Relaxed structures from a DFT study of Ag on Zn's site next to S on O's site in ZnO (P63mc)

They can include metastable forms, forms that only their symmetry keeps from distorting, and reference structures, such as a clean host or a free molecule. Many lattices were held, and may come from another functional. Learned potentials proposed many of the starting structures, and made any amorphous part.

A supercell with the defect (1 Ag, 69 O, 1 S and 69 Zn atoms, charge -1), relaxed in r2SCAN:
140
Lattice="0 11.2078 -5.2115 8.0885 -8.4059 -5.2115 -8.0885 -8.4059 -5.2115" pbc="T T T"
O -0.008 -3.73 -13.653
S 0.105 -9.379 -13.623
Zn -1.642 -4.616 -13.008
Zn 1.638 -4.595 -13.007
Zn -3.248 -1.861 -13.038
Zn -0.013 -1.876 -12.992
Zn 3.263 -1.854 -12.995
Zn 0.008 -7.269 -12.94
O -0.011 -13.092 -11.052
O -3.238 -7.472 -11.057
O -3.225 -1.876 -11.079
O 1.617 0.935 -11.118
O -4.874 0.954 -11.073
O -1.671 -10.298 -10.982
O 3.238 -7.455 -11.043
O -0.012 -7.41 -10.968
O -1.62 -4.653 -11.034
O 1.622 -4.653 -11.029
O -0.006 -1.873 -11.021
O 3.252 -1.864 -11.022
O -1.637 0.923 -11.037
O 4.88 0.92 -11.026
O 1.621 -10.279 -10.542
Zn -4.866 -0.935 -10.452
Zn 1.618 -0.913 -10.458
Zn 3.23 1.839 -10.458
Zn 0.004 1.852 -10.468
Zn -0.005 -14.958 -10.42
Zn -1.615 -12.167 -10.4
Zn 1.609 -12.205 -10.371
Zn -0.044 -9.316 -10.43
Zn -1.657 -6.513 -10.389
Zn 1.639 -6.524 -10.392
Zn -3.256 -3.723 -10.428
Zn -0.002 -3.735 -10.398
Zn 3.243 -3.727 -10.405
Zn -1.637 -0.94 -10.404
Zn 4.887 -0.947 -10.404
Zn -3.255 1.845 -10.393
Zn -6.481 1.872 -10.413
Zn 6.495 1.858 -10.405
O -6.459 -4.131 -8.597
O -4.53 -0.749 -8.576
O -4.813 -6.618 -8.455
O 4.843 -6.563 -8.456
O 1.62 -0.919 -8.472
O 3.245 1.848 -8.476
O 0.009 1.865 -8.485
O 1.62 4.642 -8.478
O -1.605 4.676 -8.474
O 4.838 4.688 -8.459
O -1.616 -12.158 -8.43
O 1.617 -12.203 -8.377
O -3.241 -9.363 -8.436
O -0.055 -9.321 -8.41
O 3.284 -9.326 -8.378
O -1.628 -6.528 -8.417
O 1.624 -6.539 -8.418
O 6.424 -3.804 -8.449
O -3.22 -3.744 -8.448
O 0.006 -3.743 -8.424
O 3.223 -3.747 -8.429
O -1.543 -0.929 -8.438
O 4.802 -0.947 -8.434
O -3.204 1.925 -8.429
O 6.445 1.94 -8.432
O -6.44 1.966 -8.437
O -4.827 4.698 -8.438
Zn 1.606 -10.274 -7.946
Zn 3.241 3.711 -7.853
Zn -1.619 6.539 -7.881
Zn 1.643 6.513 -7.909
Zn -4.87 -10.27 -7.822
Zn -1.633 -10.293 -7.803
Zn 4.875 -10.284 -7.79
Zn -3.213 -7.513 -7.794
Zn -0.006 -7.469 -7.825
Zn 3.236 -7.475 -7.792
Zn -4.81 -4.743 -7.822
Zn -1.614 -4.666 -7.803
Zn 1.612 -4.679 -7.802
Zn 4.822 -4.716 -7.814
Zn -3.167 -1.868 -7.818
Zn 0.039 -1.869 -7.819
Zn 3.196 -1.874 -7.824
Zn -1.613 0.94 -7.84
Zn 1.617 0.945 -7.838
Zn 4.868 0.927 -7.825
Zn -4.849 0.974 -7.816
Zn -0.005 3.722 -7.849
Zn -3.214 3.769 -7.805
Zn 6.329 -1.972 -7.738
Ag -6.012 -2.158 -7.56
O 3.22 -1.862 -5.851
O -1.61 0.944 -5.857
O 1.614 0.953 -5.862
O -0.022 3.735 -5.885
O 3.261 3.721 -5.888
O -1.634 6.521 -5.917
O 1.667 6.505 -5.95
O 0.007 9.379 -5.915
O -6.473 -7.464 -5.843
O -3.238 -7.49 -5.825
O -0.006 -7.472 -5.845
O 3.241 -7.479 -5.822
O 6.467 -7.482 -5.839
O -4.851 -4.695 -5.837
O -1.626 -4.665 -5.829
O 1.617 -4.674 -5.829
O 4.851 -4.681 -5.841
O -3.219 -1.858 -5.837
O 0.011 -1.866 -5.843
O -3.235 3.748 -5.828
Zn 0.026 7.467 -5.429
Zn 1.621 4.666 -5.262
Zn -4.85 -6.559 -5.199
Zn 1.614 -6.554 -5.234
Zn -1.625 -6.546 -5.231
Zn 4.857 -6.548 -5.215
Zn -3.256 -3.724 -5.224
Zn -0.003 -3.731 -5.228
Zn 3.242 -3.727 -5.237
Zn -4.809 -0.898 -5.163
Zn -1.605 -0.916 -5.233
Zn 1.618 -0.905 -5.232
Zn 4.819 -0.919 -5.189
Zn -3.22 1.877 -5.223
Zn 0.002 1.89 -5.208
Zn 3.229 1.88 -5.211
Zn -1.604 4.684 -5.212
O -3.237 -3.726 -3.25
O 0.012 -3.73 -3.25
O 3.246 -3.719 -3.269
O -1.625 -0.946 -3.261
O 1.626 -0.919 -3.265
O -0.034 1.809 -3.241
Zn 0.01 -1.843 -2.667
Zn -1.636 0.906 -2.604
Zn 1.614 0.95 -2.614
Zn -0.023 3.705 -2.612

A supercell with the defect (69 O, 1 S and 70 Zn atoms), relaxed in r2SCAN:
140
Lattice="0 11.2078 -5.2115 8.0885 -8.4059 -5.2115 -8.0885 -8.4059 -5.2115" pbc="T T T"
O 0 -9.337 -13.659
S -0.001 -3.731 -13.676
Zn 0 -7.462 -13.035
Zn -3.224 -1.874 -13.034
Zn 3.225 -1.874 -13.033
Zn -1.826 -4.795 -12.937
Zn 1.825 -4.795 -12.938
Zn 0 -1.62 -12.934
O 0 -13.026 -11.139
O -1.619 -10.266 -11.053
O 1.619 -10.266 -11.054
O -3.239 -7.483 -11.054
O 0 -7.47 -11.053
O 3.239 -7.483 -11.054
O -3.232 -1.872 -11.054
O 3.232 -1.872 -11.054
O -4.849 0.932 -11.056
O 4.849 0.932 -11.056
O -1.66 -4.697 -10.982
O 1.659 -4.697 -10.982
O 0 -1.82 -10.978
O -1.621 0.947 -11.04
O 1.621 0.947 -11.04
Zn 0 -14.944 -10.715
Zn 0 -3.74 -10.478
Zn -1.602 -12.137 -10.419
Zn 1.602 -12.137 -10.419
Zn 0 -9.342 -10.425
Zn -1.621 -6.573 -10.392
Zn 1.621 -6.572 -10.392
Zn -3.264 -3.726 -10.393
Zn 3.264 -3.726 -10.393
Zn -4.854 -0.935 -10.436
Zn -1.645 -0.915 -10.395
Zn 1.645 -0.915 -10.395
Zn 4.854 -0.935 -10.435
Zn -6.468 1.877 -10.428
Zn -3.245 1.876 -10.419
Zn 0 1.871 -10.413
Zn 3.244 1.876 -10.419
Zn 6.467 1.877 -10.427
O -4.844 -6.517 -8.468
O 4.844 -6.517 -8.468
O -6.458 -3.72 -8.47
O 0 -3.744 -8.48
O 6.458 -3.72 -8.47
O -4.842 -0.967 -8.46
O 4.842 -0.967 -8.46
O -6.424 1.797 -8.451
O 6.424 1.797 -8.451
O -1.593 4.683 -8.455
O 1.592 4.683 -8.455
O -1.653 -12.058 -8.442
O 1.653 -12.059 -8.442
O -3.262 -9.309 -8.444
O 0 -9.324 -8.445
O 3.262 -9.309 -8.444
O -1.619 -6.546 -8.422
O 1.619 -6.546 -8.423
O -3.243 -3.745 -8.425
O 3.243 -3.746 -8.425
O -1.626 -0.936 -8.424
O 1.626 -0.936 -8.424
O -3.223 1.86 -8.44
O 0 1.866 -8.435
O 3.223 1.86 -8.44
O -4.778 4.665 -8.448
O 4.777 4.665 -8.447
Zn -4.856 -10.281 -7.821
Zn 4.856 -10.281 -7.821
Zn -1.642 -10.202 -7.806
Zn 1.642 -10.203 -7.806
Zn -3.25 -7.45 -7.803
Zn 0 -7.463 -7.8
Zn 3.249 -7.45 -7.803
Zn -4.869 -4.666 -7.805
Zn -1.61 -4.667 -7.83
Zn 1.609 -4.667 -7.83
Zn 4.869 -4.666 -7.805
Zn -6.473 -1.862 -7.817
Zn -3.235 -1.884 -7.807
Zn 0 -1.887 -7.846
Zn 3.235 -1.885 -7.807
Zn 6.473 -1.862 -7.817
Zn -4.812 0.879 -7.815
Zn -1.61 0.929 -7.809
Zn 1.61 0.929 -7.809
Zn 4.811 0.879 -7.815
Zn -3.178 3.73 -7.822
Zn 0 3.736 -7.818
Zn 3.177 3.73 -7.822
Zn -1.617 6.549 -7.829
Zn 1.616 6.549 -7.83
O -6.431 -7.498 -5.933
O 6.431 -7.498 -5.933
O 0 -1.879 -5.866
O -1.613 6.549 -5.851
O 1.612 6.549 -5.852
O -3.237 -7.467 -5.831
O 0 -7.473 -5.828
O 3.237 -7.467 -5.831
O -4.87 -4.675 -5.829
O -1.619 -4.667 -5.848
O 1.619 -4.667 -5.848
O 4.87 -4.675 -5.829
O -3.242 -1.88 -5.834
O 3.241 -1.88 -5.834
O -1.618 0.93 -5.831
O 1.618 0.929 -5.831
O -3.227 3.739 -5.848
O 0 3.737 -5.84
O 3.227 3.739 -5.848
O 0 9.352 -5.84
Zn -4.87 -6.546 -5.211
Zn -1.618 -6.531 -5.22
Zn 1.618 -6.531 -5.22
Zn 4.87 -6.546 -5.211
Zn -3.243 -3.751 -5.21
Zn 3.242 -3.751 -5.211
Zn 0 -3.738 -5.22
Zn -1.614 -0.953 -5.236
Zn 1.613 -0.953 -5.236
Zn -4.85 -0.942 -5.206
Zn 4.85 -0.942 -5.206
Zn -3.242 1.873 -5.228
Zn 0 1.869 -5.223
Zn 3.241 1.873 -5.228
Zn -1.618 4.684 -5.23
Zn 1.618 4.684 -5.23
Zn 0 7.484 -5.212
O -1.616 -0.958 -3.263
O 1.616 -0.958 -3.263
O -3.241 -3.74 -3.235
O 0 -3.73 -3.244
O 3.241 -3.74 -3.235
O 0 1.87 -3.239
Zn -1.642 0.915 -2.689
Zn 1.642 0.914 -2.689
Zn 0 3.769 -2.685
Zn 0 -1.868 -2.608
